ScAgIn (Amm2)

ScAgIn was built from ScAgGa (Imm2; itself a constructed crystal) by replacing Ga by In.

r2SCAN: meta-GGA DFT, gave the structure
HSE06: hybrid DFT, relaxed for itself
PBEsol: plane-wave DFT, relaxed for itself
PET-OMat-S: machine-learned potential, relaxed for itself

Computing times, on virtual CPUs of a shared AMD EPYC server
Method | k-points | One run
r2SCAN | 9×9×9 | 2 min on 1 CPU
PBEsol | 9×9×9 | 68 s on 1 CPU
r2SCAN (second run) | 9×9×9 | 75 s on 1 CPU
HSE06 | 7×7×7 | 70 s on 6 CPUs
PET-OMat-S | n/a | under 1 s on 1 CPU
One run is the wall time to compute the 6-atom cell from scratch, at fixed geometry with those k-points, plus any analysis of its bands, orbitals and charges, which differs between methods.

To within 0.02 Å, the relaxed crystal has the higher symmetry P-6m2. In a test of crystals so near a higher symmetry, about one in twenty had stopped over 1 meV per atom short of its minimum. HSE06 tends to make a metal's bands too wide and its moments too large, so a GGA is often nearer to measurement. The density of states is a broadened average over interpolated bands, and can be 20% or more from the value at the Fermi level itself.

The crystal is orthorhombic (Amm2). Its 6-atom cell in extended XYZ format, in Å:
6
Lattice="-2.3644 3.2276 4.0992 2.3644 -3.2276 4.0992 2.3644 3.2276 -4.0992" pbc="T T T"
Sc 0 0 8.021
Sc 2.364 0 3.921
In 0 1.614 2.555
In 2.364 1.614 -1.544
Ag 0 1.614 5.287
Ag 2.364 1.614 1.187

Property | r2SCAN | HSE06 | PBEsol | PET-OMat-S
Formation energy (eV/atom) | −0.394 | −0.381 | −0.382 | −0.345
Volume per atom (Å³) | 20.86 | 21.12 | 20.18 | 21.27
Bulk modulus (GPa) | n/a | 78 | 85 | 72
Density of states within 0.4 eV of E_F (states/eV per atom) | 0.67 | 0.57 | 0.71 | n/a
Shear modulus (GPa) | n/a | n/a | 41 | 33
Debye temperature from elasticity (K) | n/a | n/a | 289 | 262

It has no band gap in r2SCAN, and the states at the Fermi level are mainly Sc d. It has none in HSE06 either.

At 0 K, r2SCAN finds no imaginary vibration at the zone centre.